Relaxed structures from a DFT study of the 90° Shockley partial in ZnS (F-43m)

They can include metastable forms and reference structures, such as a clean host or a free molecule. Learned potentials proposed many of the starting structures, and made any amorphous part.

A clean dipole's atoms and cell (144 S and 144 Zn atoms), relaxed in r2SCAN:
288
Lattice="19.8014 -18.6726 -0.0002 19.8106 18.6726 -0.0001 0 0 7.6228" pbc="T T T"
Zn 19.81 -18.29 0.011
S 19.811 -15.956 0.011
Zn 22.011 -15.178 0.011
S 15.41 -12.844 0.011
S 22.012 -12.844 0.011
Zn 17.611 -12.066 0.011
Zn 24.213 -12.066 0.011
S 11.01 -9.731 0.011
S 17.612 -9.731 0.011
S 24.214 -9.731 0.011
Zn 13.21 -8.953 0.011
Zn 19.812 -8.953 0.011
Zn 26.414 -8.954 0.011
S 13.211 -6.619 0.011
S 19.813 -6.619 0.011
S 26.415 -6.619 0.011
Zn 8.809 -5.841 0.011
Zn 15.412 -5.841 0.011
Zn 22.014 -5.841 0.011
Zn 28.616 -5.841 0.011
S 8.81 -3.507 0.011
S 15.412 -3.507 0.011
S 22.015 -3.507 0.011
S 28.616 -3.507 0.011
S 35.218 -3.507 0.011
Zn 4.409 -2.729 0.011
Zn 11.011 -2.729 0.011
Zn 17.613 -2.729 0.011
Zn 24.215 -2.729 0.011
Zn 30.817 -2.729 0.011
S 4.41 -0.395 0.011
S 11.012 -0.395 0.011
S 17.614 -0.395 0.011
S 24.216 -0.395 0.011
S 30.818 -0.395 0.011
S 37.42 -0.395 0.011
Zn 6.61 0.383 0.011
Zn 13.212 0.383 0.011
Zn 19.814 0.383 0.011
Zn 26.416 0.383 0.011
Zn 33.018 0.383 0.011
S 6.611 2.717 0.011
S 13.213 2.717 0.011
S 19.815 2.717 0.011
S 26.417 2.717 0.011
S 33.019 2.717 0.011
Zn 8.812 3.495 0.011
Zn 15.414 3.495 0.011
Zn 22.016 3.495 0.011
Zn 28.618 3.495 0.011
Zn 35.22 3.495 0.011
S 8.813 5.829 0.011
S 15.415 5.829 0.011
S 22.017 5.829 0.011
S 28.619 5.829 0.011
Zn 11.013 6.607 0.011
Zn 17.615 6.607 0.011
Zn 24.217 6.607 0.011
Zn 30.819 6.607 0.011
S 11.014 8.941 0.011
S 17.616 8.941 0.011
S 24.218 8.941 0.011
Zn 13.215 9.719 0.011
Zn 19.817 9.719 0.011
Zn 26.419 9.719 0.011
S 13.216 12.053 0.011
S 19.818 12.053 0.011
S 26.42 12.053 0.011
Zn 15.416 12.831 0.011
Zn 22.018 12.831 0.011
S 22.019 15.165 0.011
Zn 17.618 15.943 0.011
Zn 18.71 -15.178 1.917
S 18.711 -12.843 1.916
S 25.313 -12.844 1.916
Zn 14.31 -12.065 1.916
Zn 20.912 -12.065 1.916
S 14.311 -9.731 1.916
S 20.913 -9.731 1.916
S 27.515 -9.731 1.916
Zn 9.909 -8.954 1.917
Zn 16.511 -8.953 1.916
Zn 23.113 -8.953 1.916
Zn 29.715 -8.954 1.916
S 9.91 -6.619 1.917
S 16.512 -6.619 1.917
S 23.114 -6.619 1.916
S 29.716 -6.619 1.916
Zn 12.111 -5.841 1.917
Zn 18.713 -5.841 1.916
Zn 25.315 -5.841 1.916
Zn 31.917 -5.841 1.916
S 5.509 -3.507 1.917
S 12.111 -3.507 1.916
S 18.713 -3.507 1.917
S 25.315 -3.507 1.916
S 31.917 -3.507 1.916
Zn 7.71 -2.729 1.917
Zn 14.312 -2.729 1.917
Zn 20.914 -2.729 1.917
Zn 27.516 -2.729 1.916
Zn 34.118 -2.729 1.917
S 1.109 -0.395 1.917
S 7.711 -0.395 1.917
S 14.313 -0.395 1.917
S 20.915 -0.395 1.917
S 27.517 -0.395 1.917
S 34.119 -0.395 1.917
Zn 3.309 0.383 1.917
Zn 9.911 0.383 1.917
Zn 16.514 0.383 1.917
Zn 23.115 0.383 1.917
Zn 29.717 0.383 1.917
Zn 36.319 0.383 1.917
S 3.31 2.717 1.917
S 9.912 2.717 1.916
S 16.514 2.717 1.917
S 23.116 2.717 1.917
S 29.718 2.717 1.917
S 36.32 2.717 1.916
Zn 5.511 3.495 1.916
Zn 12.113 3.495 1.917
Zn 18.715 3.495 1.917
Zn 25.317 3.495 1.917
Zn 31.919 3.495 1.917
S 12.114 5.829 1.916
S 18.716 5.829 1.917
S 25.318 5.829 1.916
S 31.92 5.829 1.916
Zn 7.712 6.607 1.917
Zn 14.314 6.607 1.916
Zn 20.916 6.607 1.917
Zn 27.518 6.607 1.917
S 14.315 8.941 1.916
S 20.917 8.941 1.917
S 27.519 8.941 1.916
Zn 16.516 9.719 1.917
Zn 23.118 9.719 1.917
S 16.517 12.053 1.917
S 23.118 12.053 1.917
Zn 18.717 12.831 1.917
Zn 25.319 12.831 1.916
S 18.718 15.165 1.917
Zn 20.919 15.943 1.917
Zn 19.81 -18.29 3.822
S 19.811 -15.956 3.822
Zn 22.011 -15.178 3.822
S 15.41 -12.844 3.822
S 22.012 -12.844 3.822
Zn 17.611 -12.066 3.822
Zn 24.213 -12.066 3.822
S 11.009 -9.731 3.822
S 17.612 -9.731 3.822
S 24.214 -9.731 3.822
Zn 13.21 -8.953 3.822
Zn 19.812 -8.953 3.822
Zn 26.414 -8.954 3.822
S 13.211 -6.619 3.822
S 19.813 -6.619 3.822
S 26.415 -6.619 3.822
Zn 8.809 -5.841 3.822
Zn 15.412 -5.841 3.822
Zn 22.014 -5.841 3.822
Zn 28.616 -5.841 3.822
S 8.81 -3.507 3.822
S 15.412 -3.507 3.822
S 22.015 -3.507 3.822
S 28.616 -3.507 3.822
S 35.218 -3.507 3.822
Zn 4.409 -2.729 3.822
Zn 11.011 -2.729 3.822
Zn 17.613 -2.729 3.822
Zn 24.215 -2.729 3.822
Zn 30.817 -2.729 3.822
S 4.41 -0.395 3.822
S 11.012 -0.395 3.822
S 17.614 -0.395 3.822
S 24.216 -0.395 3.822
S 30.818 -0.395 3.822
S 37.42 -0.395 3.822
Zn 6.61 0.383 3.822
Zn 13.212 0.383 3.822
Zn 19.814 0.383 3.822
Zn 26.416 0.383 3.822
Zn 33.018 0.383 3.822
S 6.611 2.717 3.822
S 13.213 2.717 3.822
S 19.815 2.717 3.822
S 26.417 2.717 3.822
S 33.019 2.717 3.822
Zn 8.812 3.495 3.822
Zn 15.414 3.495 3.822
Zn 22.016 3.495 3.822
Zn 28.618 3.495 3.822
Zn 35.22 3.495 3.822
S 8.813 5.829 3.822
S 15.415 5.829 3.822
S 22.017 5.829 3.822
S 28.619 5.829 3.822
Zn 11.013 6.607 3.822
Zn 17.615 6.607 3.822
Zn 24.217 6.607 3.822
Zn 30.819 6.607 3.822
S 11.014 8.941 3.822
S 17.616 8.941 3.822
S 24.218 8.941 3.822
Zn 13.215 9.719 3.822
Zn 19.817 9.719 3.822
Zn 26.419 9.719 3.822
S 13.216 12.053 3.822
S 19.818 12.053 3.822
S 26.42 12.053 3.822
Zn 15.416 12.831 3.822
Zn 22.018 12.831 3.822
S 22.019 15.165 3.822
Zn 17.618 15.943 3.822
Zn 18.71 -15.178 5.728
S 18.711 -12.843 5.728
S 25.313 -12.844 5.728
Zn 14.31 -12.065 5.728
Zn 20.912 -12.066 5.728
S 14.311 -9.731 5.728
S 20.913 -9.731 5.728
S 27.515 -9.731 5.728
Zn 9.909 -8.954 5.728
Zn 16.511 -8.953 5.728
Zn 23.113 -8.953 5.728
Zn 29.715 -8.954 5.728
S 9.91 -6.619 5.728
S 16.512 -6.619 5.728
S 23.114 -6.619 5.728
S 29.716 -6.619 5.728
Zn 12.111 -5.841 5.728
Zn 18.713 -5.841 5.728
Zn 25.315 -5.841 5.728
Zn 31.917 -5.841 5.728
S 5.509 -3.507 5.728
S 12.111 -3.507 5.728
S 18.713 -3.507 5.728
S 25.315 -3.507 5.728
S 31.917 -3.507 5.728
Zn 7.71 -2.729 5.728
Zn 14.312 -2.729 5.728
Zn 20.914 -2.729 5.728
Zn 27.516 -2.729 5.728
Zn 34.118 -2.729 5.728
S 1.109 -0.395 5.728
S 7.711 -0.395 5.728
S 14.313 -0.395 5.728
S 20.915 -0.395 5.728
S 27.517 -0.395 5.728
S 34.119 -0.395 5.728
Zn 3.309 0.383 5.728
Zn 9.911 0.383 5.728
Zn 16.513 0.383 5.728
Zn 23.115 0.383 5.728
Zn 29.717 0.383 5.728
Zn 36.319 0.383 5.728
S 3.31 2.717 5.728
S 9.912 2.717 5.728
S 16.514 2.717 5.728
S 23.116 2.717 5.728
S 29.718 2.717 5.728
S 36.32 2.717 5.728
Zn 5.511 3.495 5.728
Zn 12.113 3.495 5.728
Zn 18.715 3.495 5.728
Zn 25.317 3.495 5.728
Zn 31.919 3.495 5.728
S 12.114 5.829 5.728
S 18.716 5.829 5.728
S 25.318 5.829 5.728
S 31.92 5.829 5.728
Zn 7.712 6.607 5.728
Zn 14.314 6.607 5.728
Zn 20.916 6.607 5.728
Zn 27.518 6.607 5.728
S 14.315 8.941 5.728
S 20.917 8.941 5.728
S 27.519 8.941 5.728
Zn 16.516 9.719 5.728
Zn 23.118 9.719 5.728
S 16.517 12.053 5.728
S 23.119 12.053 5.728
Zn 18.717 12.831 5.728
Zn 25.319 12.831 5.728
S 18.718 15.165 5.728
Zn 20.919 15.943 5.728

A clean dipole's atoms and cell (144 S and 144 Zn atoms), relaxed in r2SCAN:
288
Lattice="18.9015 -18.7657 -0.0001 20.6589 18.7657 -0.0001 0 0 7.6228" pbc="T T T"
S 19.558 -16.004 0.016
Zn 21.592 -14.98 0.015
S 15.05 -12.925 0.016
S 21.582 -12.717 0.015
Zn 17.203 -12.093 0.016
Zn 23.77 -11.948 0.015
S 10.576 -9.869 0.016
S 17.192 -9.768 0.016
S 23.746 -9.67 0.016
Zn 12.771 -9.076 0.016
Zn 19.356 -8.901 0.016
Zn 25.961 -8.929 0.015
S 12.818 -6.714 0.016
S 19.389 -6.593 0.016
S 25.927 -6.649 0.016
Zn 8.408 -5.949 0.015
Zn 15.024 -5.904 0.016
Zn 28.136 -5.887 0.016
Zn 21.596 -5.781 0.016
S 8.465 -3.552 0.015
S 15.113 -3.561 0.015
S 28.096 -3.627 0.015
S 34.568 -3.576 0.015
S 21.652 -3.475 0.016
Zn 3.854 -2.805 0.015
Zn 10.732 -2.826 0.015
Zn 30.261 -2.771 0.016
Zn 17.332 -2.726 0.016
Zn 23.886 -2.678 0.016
S 10.954 -0.468 0.015
S 30.062 -0.541 0.015
S 3.521 -0.368 0.015
S 17.508 -0.395 0.016
S 24.005 -0.37 0.016
S 36.474 -0.427 0.015
Zn 26.333 0.265 0.016
Zn 13.215 0.355 0.015
Zn 19.741 0.428 0.016
Zn 34.175 0.365 0.016
Zn 1.062 0.462 0.016
Zn 7.134 0.656 0.015
S 13.428 2.678 0.015
S 26.75 2.676 0.016
S 33.667 2.688 0.015
S 20.011 2.76 0.016
S 6.971 2.879 0.015
Zn 29.066 3.23 0.015
Zn 15.657 3.505 0.015
Zn 22.28 3.524 0.016
Zn 35.815 3.502 0.015
Zn 9.229 3.61 0.015
S 29.023 5.708 0.016
S 15.746 5.83 0.016
S 9.217 5.893 0.015
S 22.343 5.884 0.016
Zn 31.21 6.504 0.016
Zn 17.954 6.647 0.016
Zn 24.585 6.607 0.016
Zn 11.439 6.652 0.015
S 11.422 8.945 0.015
S 17.984 8.982 0.015
S 24.601 8.993 0.015
Zn 13.619 9.738 0.015
Zn 26.824 9.709 0.015
Zn 20.181 9.771 0.015
S 13.585 12.035 0.015
S 20.17 12.124 0.015
S 26.832 12.123 0.015
Zn 15.741 12.875 0.015
Zn 22.359 12.883 0.015
S 22.311 15.261 0.016
Zn 17.804 16.005 0.015
S 16.314 -16.046 1.921
Zn 18.429 -15.185 1.921
S 18.34 -12.87 1.921
S 24.857 -12.75 1.921
Zn 13.895 -12.178 1.921
Zn 20.46 -11.958 1.921
S 13.894 -9.826 1.921
S 20.461 -9.667 1.921
S 27.039 -9.747 1.921
Zn 9.471 -9.097 1.921
Zn 16.075 -9.004 1.921
Zn 29.252 -9.001 1.921
Zn 22.657 -8.876 1.921
S 9.506 -6.71 1.921
S 16.115 -6.668 1.921
S 29.208 -6.721 1.921
S 22.659 -6.584 1.921
Zn 11.727 -5.95 1.921
Zn 31.389 -5.924 1.921
Zn 18.308 -5.822 1.921
Zn 24.877 -5.808 1.921
S 11.808 -3.587 1.921
S 31.326 -3.647 1.921
S 18.392 -3.5 1.921
S 24.889 -3.524 1.921
S 5.063 -3.437 1.921
Zn 7.342 -2.856 1.921
Zn 14.047 -2.789 1.921
Zn 33.435 -2.764 1.921
Zn 20.614 -2.678 1.921
Zn 27.11 -2.691 1.921
S 27.26 -0.455 1.921
S 33.255 -0.455 1.921
S 7.631 -0.433 1.921
S 14.236 -0.449 1.921
S 20.768 -0.355 1.921
Zn 30.894 0.241 1.921
Zn 9.992 0.375 1.921
Zn 16.47 0.388 1.921
Zn 23.023 0.421 1.921
Zn 37.42 0.408 1.921
Zn 3.781 0.776 1.921
S 30.294 2.612 1.921
S 10.172 2.696 1.921
S 16.706 2.716 1.921
S 23.357 2.762 1.921
S 3.798 2.995 1.921
Zn 25.672 3.441 1.921
Zn 32.463 3.417 1.921
Zn 12.413 3.502 1.921
Zn 18.944 3.532 1.921
Zn 5.977 3.754 1.921
S 12.472 5.814 1.921
S 25.672 5.835 1.921
S 32.381 5.787 1.921
S 19.033 5.873 1.921
Zn 27.924 6.503 1.921
Zn 14.683 6.623 1.921
Zn 8.175 6.739 1.921
Zn 21.257 6.651 1.921
S 14.7 8.937 1.921
S 27.92 8.921 1.921
S 21.289 9.01 1.921
Zn 16.884 9.76 1.921
Zn 23.502 9.765 1.921
S 16.861 12.086 1.921
S 23.506 12.151 1.921
Zn 19.032 12.881 1.921
Zn 25.717 12.888 1.921
S 18.96 15.224 1.921
Zn 21.125 15.99 1.921
S 20.831 18.35 1.921
S 19.557 -16.004 3.827
Zn 21.592 -14.98 3.827
S 15.05 -12.925 3.827
S 21.582 -12.717 3.827
Zn 17.203 -12.093 3.827
Zn 23.77 -11.948 3.827
S 10.576 -9.869 3.827
S 17.192 -9.768 3.827
S 23.746 -9.67 3.827
Zn 12.771 -9.076 3.827
Zn 19.356 -8.901 3.827
Zn 25.961 -8.929 3.827
S 12.818 -6.714 3.827
S 19.389 -6.593 3.827
S 25.927 -6.649 3.827
Zn 8.408 -5.949 3.827
Zn 15.024 -5.904 3.827
Zn 28.136 -5.887 3.827
Zn 21.596 -5.781 3.827
S 8.465 -3.552 3.827
S 15.113 -3.561 3.827
S 28.096 -3.626 3.827
S 34.568 -3.576 3.827
S 21.652 -3.475 3.827
Zn 3.854 -2.804 3.827
Zn 10.732 -2.826 3.827
Zn 30.261 -2.771 3.827
Zn 17.332 -2.726 3.827
Zn 23.886 -2.678 3.827
S 10.954 -0.468 3.827
S 30.062 -0.541 3.827
S 3.523 -0.368 3.827
S 17.508 -0.395 3.827
S 24.005 -0.37 3.827
S 36.474 -0.427 3.827
Zn 26.333 0.263 3.827
Zn 13.215 0.355 3.827
Zn 19.741 0.428 3.827
Zn 34.176 0.365 3.827
Zn 1.059 0.463 3.827
Zn 7.134 0.656 3.827
S 13.428 2.678 3.827
S 26.75 2.676 3.827
S 33.667 2.688 3.827
S 20.011 2.76 3.827
S 6.971 2.879 3.827
Zn 29.066 3.23 3.827
Zn 15.657 3.505 3.827
Zn 22.28 3.524 3.827
Zn 35.815 3.503 3.827
Zn 9.229 3.61 3.827
S 29.023 5.708 3.827
S 15.746 5.83 3.827
S 9.217 5.893 3.827
S 22.343 5.884 3.827
Zn 31.211 6.504 3.827
Zn 17.954 6.647 3.827
Zn 24.585 6.607 3.827
Zn 11.439 6.652 3.827
S 11.422 8.945 3.827
S 17.984 8.982 3.827
S 24.601 8.993 3.827
Zn 13.619 9.738 3.827
Zn 26.824 9.709 3.827
Zn 20.181 9.772 3.827
S 13.585 12.035 3.827
S 20.17 12.124 3.827
S 26.832 12.123 3.827
Zn 15.741 12.875 3.827
Zn 22.359 12.883 3.827
S 22.311 15.262 3.827
Zn 17.804 16.005 3.827
S 16.314 -16.046 5.733
Zn 18.429 -15.185 5.733
S 18.34 -12.87 5.733
S 24.857 -12.75 5.732
Zn 13.895 -12.178 5.733
Zn 20.46 -11.958 5.733
S 13.894 -9.826 5.733
S 20.461 -9.667 5.733
S 27.039 -9.746 5.733
Zn 9.471 -9.097 5.733
Zn 16.075 -9.004 5.733
Zn 29.252 -9.001 5.733
Zn 22.657 -8.876 5.733
S 9.506 -6.71 5.733
S 16.115 -6.668 5.733
S 29.208 -6.721 5.733
S 22.659 -6.584 5.733
Zn 11.727 -5.95 5.733
Zn 31.389 -5.924 5.733
Zn 18.308 -5.822 5.733
Zn 24.877 -5.808 5.733
S 11.808 -3.587 5.733
S 31.326 -3.648 5.733
S 18.392 -3.5 5.733
S 24.888 -3.524 5.733
S 5.064 -3.436 5.733
Zn 7.342 -2.856 5.733
Zn 14.047 -2.789 5.733
Zn 33.435 -2.764 5.733
Zn 20.614 -2.678 5.733
Zn 27.11 -2.691 5.733
S 27.26 -0.455 5.733
S 33.255 -0.455 5.732
S 7.631 -0.433 5.732
S 14.236 -0.449 5.733
S 20.768 -0.355 5.733
Zn 30.896 0.239 5.732
Zn 9.991 0.376 5.733
Zn 16.47 0.388 5.733
Zn 23.023 0.421 5.733
Zn 37.42 0.408 5.733
Zn 3.783 0.776 5.732
S 30.294 2.612 5.733
S 10.172 2.696 5.733
S 16.706 2.716 5.733
S 23.357 2.762 5.733
S 3.798 2.995 5.732
Zn 25.672 3.442 5.733
Zn 32.463 3.417 5.732
Zn 12.413 3.502 5.733
Zn 18.944 3.532 5.733
Zn 5.977 3.755 5.732
S 12.472 5.814 5.733
S 25.672 5.835 5.733
S 32.381 5.787 5.733
S 19.033 5.873 5.733
Zn 27.924 6.503 5.733
Zn 14.683 6.623 5.733
Zn 8.175 6.739 5.733
Zn 21.257 6.651 5.733
S 14.7 8.937 5.733
S 27.92 8.921 5.733
S 21.29 9.01 5.733
Zn 16.884 9.76 5.733
Zn 23.502 9.765 5.733
S 16.861 12.086 5.733
S 23.506 12.151 5.733
Zn 19.032 12.881 5.733
Zn 25.717 12.888 5.732
S 18.96 15.224 5.733
Zn 21.125 15.99 5.733
S 20.831 18.35 5.733

A clean dipole's atoms and cell (144 S and 144 Zn atoms), relaxed in r2SCAN:
288
Lattice="17.6011 -18.6928 -0.0001 21.9868 18.6928 0 0 0 7.6228" pbc="T T T"
S 20.627 -15.953 0
Zn 16.228 -15.174 0
S 16.227 -12.84 0
S 22.826 -12.84 0
Zn 11.829 -12.062 0
Zn 18.427 -12.062 0
Zn 25.026 -12.062 0
S 11.828 -9.727 0
S 18.426 -9.728 0
S 25.024 -9.728 0
Zn 14.028 -8.949 0
Zn 20.626 -8.95 -0.001
Zn 27.224 -8.95 0
S 7.429 -6.615 0
S 14.027 -6.615 0
S 20.625 -6.616 -0.001
S 27.223 -6.615 0
Zn 9.628 -5.837 0
Zn 16.227 -5.837 -0.001
Zn 22.825 -5.837 -0.001
Zn 29.422 -5.837 0
S 9.627 -3.503 0
S 16.225 -3.503 0
S 22.824 -3.504 0
S 29.421 -3.503 0
Zn 5.229 -2.72 0
Zn 11.827 -2.72 0
Zn 18.425 -2.72 0
Zn 25.023 -2.72 0
Zn 31.62 -2.72 0
S 5.228 -0.382 0
S 11.826 -0.382 0
S 18.424 -0.383 0
S 25.022 -0.382 -0.001
S 31.619 -0.382 0
S 38.217 -0.382 0
Zn 3.027 0.402 0
Zn 9.626 0.402 -0.001
Zn 16.224 0.402 0
Zn 22.822 0.402 0
Zn 29.419 0.402 -0.001
Zn 36.017 0.402 0
S 9.624 2.739 -0.001
S 16.222 2.739 0
S 22.82 2.74 0
S 29.418 2.74 -0.001
S 36.016 2.74 0
Zn 5.226 3.519 0
Zn 11.824 3.519 -0.001
Zn 18.422 3.519 0
Zn 25.02 3.519 0
Zn 31.617 3.519 -0.001
S 11.823 5.852 0
S 18.42 5.852 0
S 25.018 5.853 0
S 31.616 5.853 0
Zn 14.022 6.631 0
Zn 20.62 6.631 0
Zn 27.218 6.631 0
S 14.021 8.965 0
S 20.619 8.965 0
S 27.217 8.966 0
Zn 16.22 9.743 0
Zn 22.818 9.744 0
Zn 29.417 9.744 0
S 16.219 12.077 0
S 22.817 12.078 -0.001
Zn 18.419 12.856 0
Zn 25.017 12.856 -0.001
S 18.417 15.19 0
S 25.016 15.19 0
Zn 20.617 15.973 0
Zn 17.33 -18.291 1.906
S 17.328 -15.953 1.906
Zn 19.528 -15.174 1.906
S 12.928 -12.84 1.906
S 19.527 -12.84 1.906
Zn 15.128 -12.062 1.906
Zn 21.726 -12.062 1.905
S 15.127 -9.727 1.905
S 21.725 -9.728 1.905
Zn 10.729 -8.949 1.906
Zn 17.327 -8.949 1.905
Zn 23.925 -8.95 1.905
S 10.728 -6.615 1.906
S 17.326 -6.615 1.905
S 23.924 -6.616 1.905
S 30.521 -6.615 1.906
Zn 6.329 -5.837 1.906
Zn 12.927 -5.837 1.906
Zn 19.526 -5.838 1.905
Zn 26.124 -5.837 1.906
S 6.328 -3.503 1.906
S 12.926 -3.503 1.905
S 19.524 -3.504 1.905
S 26.122 -3.503 1.905
S 32.72 -3.503 1.905
Zn 8.528 -2.72 1.905
Zn 15.126 -2.72 1.906
Zn 21.724 -2.721 1.905
Zn 28.322 -2.72 1.905
Zn 34.919 -2.72 1.905
S 1.929 -0.382 1.906
S 8.527 -0.382 1.905
S 15.125 -0.382 1.906
S 21.723 -0.383 1.906
S 28.321 -0.382 1.905
S 34.918 -0.382 1.906
Zn 6.327 0.402 1.905
Zn 12.925 0.402 1.905
Zn 19.524 0.402 1.906
Zn 26.121 0.402 1.905
Zn 32.718 0.403 1.905
S 6.325 2.74 1.905
S 12.923 2.739 1.905
S 19.521 2.739 1.906
S 26.119 2.74 1.905
S 32.717 2.74 1.905
Zn 8.525 3.519 1.905
Zn 15.123 3.519 1.906
Zn 21.72 3.519 1.906
Zn 28.319 3.519 1.905
Zn 34.916 3.519 1.906
S 8.524 5.852 1.905
S 15.121 5.852 1.906
S 21.719 5.853 1.906
S 28.317 5.853 1.905
Zn 10.723 6.631 1.905
Zn 17.321 6.631 1.906
Zn 23.919 6.631 1.905
Zn 30.517 6.631 1.905
S 10.722 8.965 1.906
S 17.32 8.965 1.906
S 23.918 8.966 1.905
S 30.516 8.966 1.906
Zn 12.922 9.743 1.906
Zn 19.519 9.744 1.905
Zn 26.118 9.744 1.905
S 19.518 12.078 1.905
S 26.116 12.078 1.905
Zn 15.12 12.856 1.906
Zn 21.718 12.856 1.905
S 21.717 15.19 1.905
Zn 23.916 15.973 1.906
S 20.627 -15.953 3.812
Zn 16.228 -15.174 3.812
S 16.228 -12.84 3.812
S 22.826 -12.84 3.811
Zn 11.829 -12.062 3.811
Zn 18.427 -12.062 3.811
Zn 25.026 -12.062 3.811
S 11.828 -9.727 3.811
S 18.426 -9.728 3.811
S 25.024 -9.728 3.811
Zn 14.028 -8.949 3.811
Zn 20.626 -8.95 3.811
Zn 27.224 -8.95 3.811
S 7.429 -6.615 3.811
S 14.027 -6.615 3.811
S 20.625 -6.616 3.811
S 27.223 -6.615 3.811
Zn 9.628 -5.837 3.812
Zn 16.227 -5.837 3.811
Zn 22.825 -5.837 3.811
Zn 29.422 -5.837 3.812
S 9.627 -3.503 3.811
S 16.225 -3.503 3.811
S 22.823 -3.504 3.811
S 29.421 -3.503 3.811
Zn 5.229 -2.72 3.811
Zn 11.827 -2.72 3.811
Zn 18.425 -2.72 3.811
Zn 25.023 -2.72 3.811
Zn 31.62 -2.72 3.811
S 5.228 -0.382 3.811
S 11.826 -0.382 3.811
S 18.424 -0.382 3.812
S 25.022 -0.382 3.811
S 31.619 -0.382 3.811
S 38.217 -0.382 3.812
Zn 3.028 0.402 3.812
Zn 9.626 0.402 3.811
Zn 16.224 0.402 3.812
Zn 22.823 0.402 3.812
Zn 29.419 0.403 3.811
Zn 36.017 0.402 3.812
S 9.624 2.739 3.811
S 16.222 2.739 3.811
S 22.82 2.74 3.812
S 29.418 2.74 3.811
S 36.016 2.74 3.811
Zn 5.226 3.519 3.811
Zn 11.824 3.519 3.811
Zn 18.422 3.519 3.812
Zn 25.02 3.519 3.811
Zn 31.617 3.519 3.811
S 11.823 5.852 3.811
S 18.42 5.852 3.812
S 25.018 5.853 3.811
S 31.616 5.853 3.811
Zn 14.022 6.631 3.811
Zn 20.62 6.631 3.811
Zn 27.218 6.631 3.811
S 14.021 8.965 3.812
S 20.619 8.965 3.811
S 27.217 8.966 3.811
Zn 16.22 9.743 3.811
Zn 22.818 9.744 3.811
Zn 29.417 9.744 3.811
S 16.219 12.077 3.811
S 22.817 12.078 3.811
Zn 18.419 12.856 3.811
Zn 25.017 12.856 3.811
S 18.417 15.19 3.811
S 25.016 15.19 3.811
Zn 20.617 15.973 3.811
Zn 17.33 -18.291 5.718
S 17.328 -15.953 5.718
Zn 19.528 -15.174 5.718
S 12.928 -12.84 5.717
S 19.527 -12.84 5.717
Zn 15.128 -12.062 5.717
Zn 21.726 -12.062 5.717
S 15.127 -9.727 5.717
S 21.725 -9.728 5.717
Zn 10.729 -8.949 5.717
Zn 17.327 -8.95 5.717
Zn 23.925 -8.95 5.717
S 10.728 -6.615 5.717
S 17.326 -6.615 5.717
S 23.924 -6.616 5.717
S 30.521 -6.615 5.717
Zn 6.329 -5.837 5.717
Zn 12.927 -5.837 5.717
Zn 19.526 -5.837 5.716
Zn 26.123 -5.837 5.717
S 6.328 -3.503 5.717
S 12.926 -3.503 5.717
S 19.525 -3.503 5.717
S 26.122 -3.503 5.717
S 32.72 -3.503 5.717
Zn 8.528 -2.72 5.717
Zn 15.126 -2.72 5.717
Zn 21.724 -2.72 5.717
Zn 28.322 -2.72 5.717
Zn 34.919 -2.72 5.717
S 1.929 -0.382 5.717
S 8.527 -0.382 5.716
S 15.125 -0.382 5.717
S 21.723 -0.383 5.717
S 28.321 -0.382 5.716
S 34.918 -0.382 5.717
Zn 6.327 0.402 5.717
Zn 12.925 0.402 5.717
Zn 19.523 0.402 5.718
Zn 26.121 0.402 5.717
Zn 32.718 0.402 5.717
S 6.325 2.74 5.717
S 12.923 2.739 5.717
S 19.521 2.739 5.718
S 26.119 2.74 5.717
S 32.717 2.74 5.716
Zn 8.525 3.519 5.716
Zn 15.123 3.519 5.717
Zn 21.721 3.519 5.717
Zn 28.319 3.519 5.716
Zn 34.916 3.519 5.717
S 8.524 5.852 5.717
S 15.121 5.852 5.717
S 21.719 5.853 5.717
S 28.317 5.853 5.717
Zn 10.723 6.631 5.717
Zn 17.321 6.631 5.717
Zn 23.919 6.631 5.717
Zn 30.517 6.631 5.717
S 10.722 8.965 5.717
S 17.32 8.965 5.717
S 23.918 8.966 5.717
S 30.516 8.966 5.717
Zn 12.922 9.743 5.717
Zn 19.519 9.744 5.717
Zn 26.118 9.744 5.717
S 19.518 12.078 5.717
S 26.116 12.078 5.717
Zn 15.12 12.856 5.717
Zn 21.718 12.856 5.716
S 21.717 15.19 5.717
Zn 23.916 15.973 5.717
